Relaxed surfaces of ThMnN3 (Pm-3m)

Miller indices refer to the conventional cell with roughly a = 3.8 Å. A slab's termination, or an adsorbate's site, needn't be the most stable one. Unless it was free, the lattice is the bulk crystal's, which may come from another functional.

A (211) slab (16 Mn, 48 N and 16 Th atoms), relaxed in PBEsol with the first 24 atoms held:
80
Lattice="5.2711 0 0 0 13.034 0 0 0 28.0187" pbc="T T F"
N 1.318 0.183 12.46
N 3.953 0.183 12.46
N 1.318 6.7 12.46
N 3.953 6.7 12.46
N 0 2.376 13.234
Th 2.636 2.376 13.234
Mn 2.636 5.634 13.234
N 0 8.893 13.234
Th 2.636 8.893 13.234
Mn 2.636 12.151 13.234
N 1.318 4.568 14.009
N 3.953 4.568 14.009
N 1.318 11.085 14.009
N 3.953 11.085 14.009
Th 0 0.244 14.784
N 2.636 0.244 14.784
Mn 0 3.502 14.784
Th 0 6.761 14.784
N 2.636 6.761 14.784
Mn 0 10.019 14.784
N 1.318 2.437 15.559
N 3.953 2.437 15.559
N 1.318 8.954 15.559
N 3.953 8.954 15.559
N 5.188 6.494 7.524
N 0.083 13.011 7.524
N 2.518 1.906 8.721
Th 0.068 2.16 8.73
N 2.753 8.423 8.721
Th 5.203 8.677 8.73
Mn 0.065 5.472 8.774
Mn 5.206 11.989 8.774
N 1.521 4.621 8.939
N 3.75 11.138 8.939
N 4.161 4.277 9.149
N 1.11 10.794 9.149
Mn 2.649 3.274 9.93
Mn 2.622 9.791 9.93
N 5.261 0.134 10.075
N 0.01 6.651 10.075
Th 2.661 0.109 10.318
Th 2.61 6.626 10.318
N 1.14 2.545 10.822
N 4.131 9.062 10.822
N 3.822 2.265 10.942
N 1.449 8.782 10.942
N 2.672 4.586 11.56
N 2.599 11.103 11.56
Mn 5.25 1.259 11.746
Mn 0.021 7.776 11.746
Th 5.248 4.456 11.816
Th 0.023 10.973 11.816
Th 2.613 4.681 16.203
Th 2.658 11.198 16.203
Mn 2.657 1.36 16.273
Mn 2.614 7.877 16.273
N 0.035 4.55 16.458
N 5.236 11.067 16.458
N 4.085 0.354 17.076
N 1.186 6.871 17.076
N 1.496 0.075 17.197
N 3.775 6.592 17.197
Th 5.245 2.51 17.701
Th 0.026 9.027 17.701
N 2.647 2.485 17.944
N 2.624 9.002 17.944
Mn 0.013 5.862 18.088
Mn 5.258 12.379 18.088
N 1.525 4.859 18.869
N 3.746 11.376 18.869
N 4.156 4.516 19.08
N 1.115 11.033 19.08
Mn 2.701 3.664 19.245
Mn 2.571 10.181 19.245
Th 2.568 0.459 19.288
N 0.116 0.714 19.298
Th 2.703 6.976 19.288
N 5.155 7.231 19.298
N 2.553 2.642 20.494
N 2.719 9.159 20.494

A (211) slab (8 Mn, 24 N and 8 Th atoms, net moment 2.4 μB), relaxed in PBEsol with the first 15 atoms held:
40
Lattice="5.2711 0 0 0 6.517 0 0 0 27.2438" pbc="T T F"
Mn 0 1.249 11.685
Th 0 4.507 11.685
N 2.636 4.507 11.685
N 1.318 0.183 12.46
N 3.953 0.183 12.46
N 0 2.376 13.234
Th 2.636 2.376 13.234
Mn 2.636 5.634 13.234
N 1.318 4.568 14.009
N 3.953 4.568 14.009
Th 0 0.244 14.784
N 2.636 0.244 14.784
Mn 0 3.502 14.784
N 1.318 2.437 15.559
N 3.953 2.437 15.559
N 1.287 0.286 8.153
N 3.984 0.286 8.153
N 2.636 2.526 8.276
Th 0 2.428 8.631
Mn 0 5.954 8.712
N 1.243 4.443 9.285
N 4.028 4.443 9.285
Mn 2.636 3.465 9.595
Th 2.636 0.123 10.236
N 0 6.45 10.358
N 1.305 2.23 10.635
N 3.966 2.23 10.635
Th 2.636 4.678 16.104
Mn 2.636 1.341 16.251
N 0 4.563 16.492
N 1.369 0.213 17.151
N 3.902 0.213 17.151
Th 0 2.481 17.707
Mn 0 5.871 18.041
N 2.636 2.436 18.164
Mn 2.636 3.836 19.093
N 1.287 4.752 19.062
N 3.984 4.752 19.062
Th 2.636 0.336 19.191
N 0 0.771 19.317

A (210) slab (14 Mn, 42 N and 14 Th atoms, net moment 0.3 μB), relaxed in PBEsol with the first 26 atoms held:
70
Lattice="7.4544 0 0 0 8.3818 0 0 0 27.5491" pbc="T T F"
N 0 0.971 12.07
Mn 1.864 0.971 12.07
N 3.727 0.971 12.07
Mn 5.591 0.971 12.07
N 1.864 5.162 12.07
N 5.591 5.162 12.07
Th 0 3.504 12.922
Th 3.727 3.504 12.922
N 1.864 7.695 12.922
N 5.591 7.695 12.922
N 1.864 1.847 13.775
N 5.591 1.847 13.775
N 0 6.038 13.775
Mn 1.864 6.038 13.775
N 3.727 6.038 13.775
Mn 5.591 6.038 13.775
Th 0 0.19 14.627
Th 3.727 0.19 14.627
N 1.864 4.381 14.627
N 5.591 4.381 14.627
N 0 2.723 15.479
Mn 1.864 2.723 15.479
N 3.727 2.723 15.479
Mn 5.591 2.723 15.479
N 1.864 6.914 15.479
N 5.591 6.914 15.479
N 1.206 7.274 7.451
N 6.411 0.163 7.864
Th 0.227 4.954 8.115
N 3.769 7.979 8.399
N 5.918 3.358 8.614
N 1.691 3.167 8.668
Mn 2.146 7.427 8.73
Mn 5.46 7.726 8.836
N 5.95 6.114 9.181
N 1.95 5.963 9.513
Th 7.381 1.796 9.618
Th 3.602 1.926 9.564
N 1.686 0.224 10.005
Mn 5.551 4.214 10.237
N 3.771 4.314 10.262
N 5.64 0.091 10.358
Mn 1.964 4.225 10.391
N 0.033 4.454 10.428
N 1.9 2.639 11.239
N 5.598 2.66 11.159
Th 3.733 6.744 11.448
Th 7.431 6.749 11.381
Th 3.733 5.331 16.101
Th 7.431 5.327 16.168
N 1.9 1.055 16.31
N 5.598 1.034 16.39
N 0.033 7.622 17.121
N 5.64 3.603 17.191
Mn 1.964 7.851 17.158
N 3.771 7.762 17.287
Mn 5.551 7.862 17.312
N 1.686 3.47 17.544
Th 7.381 1.898 17.931
Th 3.602 1.768 17.985
N 1.95 6.113 18.036
N 5.95 5.962 18.368
Mn 5.46 4.35 18.713
Mn 2.146 4.649 18.819
N 5.918 0.336 18.935
N 1.691 0.527 18.881
N 3.769 4.097 19.15
Th 0.227 7.122 19.434
N 6.411 3.531 19.685
N 1.206 4.802 20.098

A (221) slab (18 Mn, 54 N and 18 Th atoms, net moment 0.3 μB), relaxed in PBEsol with the first 36 atoms held:
90
Lattice="8.3818 0 0 3.5044 10.1012 0 0 0 26.9386" pbc="T T F"
N 4.972 2.401 11.583
Mn 9.163 2.401 11.583
N 5.848 4.926 11.583
N 6.724 7.451 11.583
Mn 10.915 7.451 11.583
N 7.601 9.977 11.583
N 2.439 1.826 12.212
Th 3.315 4.351 12.212
N 4.191 6.876 12.212
Th 5.067 9.402 12.212
Mn 4.096 1.251 12.84
N 8.287 1.251 12.84
N 9.163 3.776 12.84
Mn 5.848 6.301 12.84
N 10.039 6.301 12.84
N 10.915 8.827 12.84
N 5.754 0.676 13.469
Th 6.63 3.201 13.469
N 7.506 5.726 13.469
Th 8.382 8.252 13.469
N 3.22 0.101 14.098
Mn 7.411 0.101 14.098
N 4.096 2.626 14.098
N 4.972 5.151 14.098
Mn 9.163 5.151 14.098
N 5.848 7.677 14.098
Th 1.563 2.051 14.727
N 2.439 4.576 14.727
Th 3.315 7.102 14.727
N 4.191 9.627 14.727
N 7.411 1.476 15.356
Mn 4.096 4.001 15.356
N 8.287 4.001 15.356
N 9.163 6.527 15.356
Mn 5.848 9.052 15.356
N 10.039 9.052 15.356
N 10.43 9.894 7.275
N 9.767 5.121 7.956
N 4.211 8.174 7.987
Mn 5.84 0.608 8.109
N 4.195 4.758 8.297
Th 8.289 3.007 8.488
N 1.234 1.05 8.555
Th 9.991 7.789 8.581
N 6.052 2.123 8.82
Mn 4.439 9.468 8.97
N 8.348 9.706 8.96
N 4.249 3.769 9.074
Mn 2.531 4.786 9.052
N 7.745 7.127 9.087
N 6.942 4.69 9.186
Th 5.514 6.568 9.556
Th 3.27 1.491 9.814
N 5.848 9.192 9.876
N 1.687 3.479 10.112
N 2.701 6.098 10.164
N 3.222 9.152 10.172
Mn 5.992 3.504 10.316
Mn 7.638 8.544 10.322
N 7.561 2.713 10.781
N 9.301 8.019 10.886
Th 8.377 5.543 11.097
Th 6.516 0.454 11.189
Th 4.949 0.92 15.736
Th 6.59 5.958 15.864
N 5.757 3.34 16.062
N 7.536 8.55 16.098
N 4.246 5.443 16.591
N 5.003 7.96 16.603
N 2.281 0.385 16.737
Mn 9.091 7.783 16.677
Mn 7.447 2.906 16.76
N 3.207 3.023 16.851
N 2.581 7.364 17.067
Th 11.624 9.717 17.106
Th 9.84 4.944 17.224
Mn 2.395 1.792 17.711
N 9.182 2.367 17.706
N 7.423 4.466 17.744
N 8.45 6.877 17.968
N 6.446 1.862 18.106
N 9.117 9.367 18.064
Th 5.132 4.118 18.311
Mn 3.932 6.902 18.264
Th 6.56 8.492 18.305
N 5.698 6.365 18.407
Mn 5.308 0.774 18.649
N 3.676 1.179 18.934
N 3.197 5.615 19.012
N 4.147 8.417 18.994

A (110) slab (4 Mn, 12 N and 4 Th atoms), relaxed in PBEsol with the first 8 atoms held:
20
Lattice="3.8323 0 0 0 5.2711 0 0 0 26.1621" pbc="T T F"
Th 0 0 11.763
N 0 2.636 11.763
Mn 1.916 2.636 11.763
N 1.916 1.318 13.081
N 1.916 3.953 13.081
N 0 0 14.399
Mn 1.916 0 14.399
Th 0 2.636 14.399
N 1.916 3.65 8.081
N 0 0.077 9.083
Mn 1.916 4.957 9.106
Th 0 2.515 9.242
N 1.916 1.503 10.162
N 1.916 4.151 10.618
N 1.916 1.516 15.544
N 1.916 4.139 16
Th 0 5.151 16.92
Mn 1.916 2.321 17.056
N 0 2.713 17.079
N 1.916 1.014 18.081
